Relaxed crystal structures

HfZrS6 (Pm), relaxed in r2SCAN+rVV10:
{"group": "Pm", "cell": {"a": 5.125, "b": 3.616, "c": 9.001, "beta": 97.41}, "sites": [["Hf", "1a", 0, 0, 0], ["Zr", "1b", 0.4303, 0.5, 0.6905], ["S", "1a", 0.1865, 0, 0.516], ["S", "1a", 0.478, 0, 0.9007], ["S", "1a", 0.5898, 0, 0.5132], ["S", "1b", 0.2441, 0.5, 0.1722], ["S", "1b", 0.839, 0.5, 0.175], ["S", "1b", 0.9532, 0.5, 0.7931]]}

MgZrI6 (P-31c), relaxed in r2SCAN+rVV10:
{"group": "P-31c", "cell": {"a": 7.191, "c": 13.557}, "sites": [["Mg", "2a", 0, 0, 0.25], ["Zr", "2c", "1/3", "2/3", 0.25], ["I", "12i", 0.014, 0.3379, 0.1268]]}

SrZrF6 (Cmme), relaxed in r2SCAN+rVV10:
{"group": "Cmme", "cell": {"a": 7.516, "b": 10.944, "c": 5.286}, "sites": [["Zr", "4a", 0.25, 0, 0], ["Sr", "4g", 0, 0.25, 0.4506], ["F", "8m", 0, 0.0752, 0.1573], ["F", "16o", 0.3115, 0.129, 0.2615]]}

ZnZrCl6 (P-31c), relaxed in r2SCAN+rVV10:
{"group": "P-31c", "cell": {"a": 6.249, "c": 11.737}, "sites": [["Zn", "2a", 0, 0, 0.25], ["Zr", "2c", "1/3", "2/3", 0.25], ["Cl", "12i", 0.019, 0.3312, 0.1297]]}

ZrSnF6 (Cmme), relaxed in r2SCAN+rVV10:
{"group": "Cmme", "cell": {"a": 7.385, "b": 11.406, "c": 5.23}, "sites": [["Zr", "4a", 0.25, 0, 0], ["Sn", "4g", 0, 0.25, 0.5153], ["F", "8m", 0, 0.0626, 0.1778], ["F", "16o", 0.3187, 0.1319, 0.2494]]}
